Relaxed structures from a DFT study of the step O-H* + SiMe3(NMe2) → O-SiMe3* + HNMe2 on Si(100)-(2×1), with one OH and one H on each dimer, and every OH on the same side of the row

They can include metastable forms, forms that only their symmetry keeps from distorting, and reference structures, such as a clean host or a free molecule. Many lattices were held, and may come from another functional. Learned potentials proposed many of the starting structures, and made any amorphous part.

A slab (3 C, 32 H, 4 O and 57 Si atoms), relaxed in r2SCAN+rVV10 with the first 32 atoms held:
96
Lattice="10.8715 0 0 0 10.8715 0 0 0 24" pbc="T T F"
H 0.806 0.806 4.755
H 6.239 0.804 4.75
H 1.912 1.912 4.755
H 7.35 1.914 4.75
H 3.524 3.524 4.755
H 8.957 3.522 4.75
H 4.63 4.63 4.755
H 10.068 4.632 4.75
H 0.804 6.239 4.75
H 6.242 6.242 4.755
H 7.348 7.348 4.755
H 1.914 7.35 4.75
H 3.522 8.957 4.75
H 8.959 8.959 4.755
H 4.632 10.068 4.75
H 10.066 10.066 4.755
Si 0 0 5.678
Si 5.436 0 5.678
Si 2.718 2.718 5.678
Si 8.154 2.718 5.678
Si 0 5.436 5.678
Si 5.436 5.436 5.678
Si 2.718 8.154 5.678
Si 8.154 8.154 5.678
Si 4.077 1.359 7.037
Si 9.513 1.359 7.037
Si 1.359 4.077 7.037
Si 6.795 4.077 7.037
Si 4.077 6.795 7.037
Si 9.513 6.795 7.037
Si 1.359 9.513 7.037
Si 6.795 9.513 7.037
Si 8.13 0.022 8.392
Si 5.451 2.694 8.392
Si 10.85 2.742 8.394
Si 8.182 5.415 8.391
Si 2.693 5.457 8.393
Si 0.018 8.127 8.391
Si 5.414 8.178 8.392
Si 2.74 10.858 8.394
Si 1.363 1.369 9.677
Si 4.064 4.068 9.672
Si 6.803 6.799 9.664
Si 9.506 9.505 9.667
Si 6.791 1.358 9.825
Si 9.519 4.081 9.831
Si 1.353 6.789 9.828
Si 4.079 9.52 9.824
Si 2.709 2.726 11.023
Si 5.459 5.412 10.957
Si 8.155 8.15 11.003
Si 0.016 10.849 10.968
Si 5.437 0.001 11.232
Si 8.159 2.714 11.212
Si 0.008 5.428 11.247
Si 2.717 8.154 11.206
Si 9.593 1.272 12.427
Si 4.159 6.71 12.403
Si 4.009 1.428 12.486
Si 1.423 4.011 12.541
Si 6.731 4.136 12.464
Si 9.447 6.862 12.484
Si 6.861 9.445 12.494
Si 1.295 9.573 12.47
Si 2.215 0.493 13.688
Si 0.472 2.178 13.712
Si 4.94 3.225 13.687
Si 3.255 4.965 13.695
Si 7.639 5.938 13.673
Si 5.91 7.628 13.666
Si 10.372 8.66 13.688
Si 8.666 10.38 13.69
H 2.578 0.103 15.084
H 5.318 2.869 15.089
H 7.965 5.574 15.085
H 10.742 8.301 15.091
O 10.765 2.45 15.224
O 2.884 5.487 15.232
O 5.305 7.935 15.195
O 8.197 10.817 15.228
H 8.75 0.614 15.649
H 3.442 6.207 15.552
H 5.839 8.5 15.762
H 0.519 5.394 16.011
H 2.667 3.151 16.482
H 9.708 5.094 16.49
Si 0.21 3.056 16.736
C 10.752 4.882 16.736
H 2.169 1.607 17.199
C 1.975 2.682 17.188
H 8.857 2.346 17.565
H 0.089 5.318 17.718
H 10.069 1.085 17.857
C 9.894 2.165 17.864
H 2.213 3.077 18.18
H 9.995 2.503 18.9

A slab (3 C, 32 H, 4 O and 57 Si atoms), relaxed in rev-vdW-DF2 with the first 32 atoms held:
96
Lattice="10.8715 0 0 0 10.8715 0 0 0 24" pbc="T T F"
H 0.806 0.806 4.755
H 6.239 0.804 4.75
H 1.912 1.912 4.755
H 7.35 1.914 4.75
H 3.524 3.524 4.755
H 8.957 3.522 4.75
H 4.63 4.63 4.755
H 10.068 4.632 4.75
H 0.804 6.239 4.75
H 6.242 6.242 4.755
H 7.348 7.348 4.755
H 1.914 7.35 4.75
H 3.522 8.957 4.75
H 8.959 8.959 4.755
H 4.632 10.068 4.75
H 10.066 10.066 4.755
Si 0 0 5.678
Si 5.436 0 5.678
Si 2.718 2.718 5.678
Si 8.154 2.718 5.678
Si 0 5.436 5.678
Si 5.436 5.436 5.678
Si 2.718 8.154 5.678
Si 8.154 8.154 5.678
Si 4.077 1.359 7.037
Si 9.513 1.359 7.037
Si 1.359 4.077 7.037
Si 6.795 4.077 7.037
Si 4.077 6.795 7.037
Si 9.513 6.795 7.037
Si 1.359 9.513 7.037
Si 6.795 9.513 7.037
Si 8.13 0.021 8.404
Si 5.451 2.693 8.403
Si 10.851 2.741 8.406
Si 8.183 5.416 8.402
Si 2.693 5.456 8.404
Si 0.018 8.127 8.402
Si 5.415 8.177 8.403
Si 2.74 10.859 8.405
Si 1.364 1.37 9.702
Si 4.063 4.066 9.694
Si 6.805 6.8 9.685
Si 9.505 9.504 9.69
Si 6.791 1.359 9.844
Si 1.351 6.788 9.847
Si 4.079 9.521 9.842
Si 9.52 4.082 9.85
Si 5.464 5.408 10.985
Si 8.155 8.149 11.039
Si 0.018 10.847 11.001
Si 2.709 2.726 11.061
Si 8.16 2.714 11.239
Si 2.716 8.155 11.23
Si 5.437 0.002 11.259
Si 0.008 5.428 11.277
Si 4.158 6.711 12.43
Si 9.592 1.273 12.465
Si 4.012 1.425 12.531
Si 6.735 4.132 12.505
Si 9.449 6.86 12.529
Si 6.857 9.449 12.534
Si 1.298 9.569 12.512
Si 1.42 4.014 12.588
Si 2.22 0.486 13.743
Si 4.945 3.222 13.742
Si 3.258 4.972 13.739
Si 7.64 5.936 13.726
Si 5.903 7.629 13.709
Si 10.375 8.658 13.745
Si 8.662 10.384 13.738
Si 0.469 2.177 13.764
H 2.59 0.085 15.148
H 7.968 5.564 15.149
H 5.332 2.861 15.154
O 5.263 7.935 15.245
H 10.754 8.292 15.157
O 10.734 2.443 15.284
O 2.89 5.52 15.287
O 8.167 10.83 15.284
H 3.461 6.252 15.592
H 8.729 0.632 15.711
H 5.796 8.502 15.829
H 0.524 5.413 16.069
H 9.689 5.112 16.527
H 2.672 3.193 16.567
Si 0.196 3.063 16.806
C 10.738 4.901 16.792
H 2.178 1.601 17.223
C 1.974 2.684 17.253
H 8.83 2.356 17.648
H 0.061 5.342 17.785
H 10.052 1.079 17.932
C 9.877 2.168 17.946
H 2.201 3.044 18.272
H 9.986 2.506 18.99

A slab (3 C, 32 H, 4 O and 57 Si atoms), relaxed in PBEsol with the first 32 atoms held:
96
Lattice="10.8715 0 0 0 10.8715 0 0 0 24" pbc="T T F"
H 0.806 0.806 4.755
H 6.239 0.804 4.75
H 1.912 1.912 4.755
H 7.35 1.914 4.75
H 3.524 3.524 4.755
H 8.957 3.522 4.75
H 4.63 4.63 4.755
H 10.068 4.632 4.75
H 0.804 6.239 4.75
H 6.242 6.242 4.755
H 7.348 7.348 4.755
H 1.914 7.35 4.75
H 3.522 8.957 4.75
H 8.959 8.959 4.755
H 4.632 10.068 4.75
H 10.066 10.066 4.755
Si 0 0 5.678
Si 5.436 0 5.678
Si 2.718 2.718 5.678
Si 8.154 2.718 5.678
Si 0 5.436 5.678
Si 5.436 5.436 5.678
Si 2.718 8.154 5.678
Si 8.154 8.154 5.678
Si 4.077 1.359 7.037
Si 9.513 1.359 7.037
Si 1.359 4.077 7.037
Si 6.795 4.077 7.037
Si 4.077 6.795 7.037
Si 9.513 6.795 7.037
Si 1.359 9.513 7.037
Si 6.795 9.513 7.037
Si 8.128 0.023 8.392
Si 5.453 2.691 8.392
Si 10.849 2.743 8.392
Si 8.185 5.415 8.39
Si 2.692 5.459 8.391
Si 0.016 8.128 8.392
Si 5.412 8.18 8.39
Si 2.741 10.859 8.393
Si 1.363 1.372 9.676
Si 4.062 4.065 9.668
Si 6.806 6.803 9.659
Si 9.502 9.507 9.67
Si 6.792 1.356 9.826
Si 9.521 4.081 9.829
Si 1.351 6.788 9.826
Si 4.08 9.521 9.822
Si 5.468 5.404 10.947
Si 2.707 2.728 11.028
Si 8.149 8.153 11.01
Si 0.02 10.849 10.969
Si 8.163 2.711 11.208
Si 0.012 5.424 11.244
Si 2.717 8.155 11.197
Si 5.44 10.868 11.232
Si 9.596 1.273 12.426
Si 4.159 6.704 12.378
Si 4.013 1.425 12.479
Si 1.422 4.011 12.549
Si 6.737 4.131 12.458
Si 9.451 6.86 12.475
Si 6.855 9.444 12.509
Si 1.3 9.57 12.466
Si 2.217 0.494 13.678
Si 0.478 2.172 13.72
Si 4.939 3.226 13.674
Si 3.265 4.967 13.684
Si 7.643 5.937 13.661
Si 5.903 7.608 13.658
Si 10.371 8.66 13.676
Si 8.673 10.379 13.688
H 2.584 0.103 15.088
H 5.316 2.872 15.09
H 7.98 5.574 15.086
H 10.742 8.297 15.091
O 10.775 2.428 15.247
O 2.931 5.516 15.231
O 5.255 7.865 15.192
O 8.226 10.827 15.239
H 3.521 6.247 15.505
H 8.804 0.635 15.634
H 5.805 8.377 15.809
H 0.647 5.377 16.18
H 9.762 5.091 16.411
H 2.68 3.223 16.622
Si 0.214 3.017 16.782
C 10.768 4.852 16.797
H 2.217 1.572 17.146
C 1.981 2.644 17.251
H 8.839 2.303 17.593
H 10.842 5.251 17.823
H 10.057 1.019 17.869
C 9.884 2.109 17.891
H 2.17 2.932 18.3
H 9.99 2.437 18.939
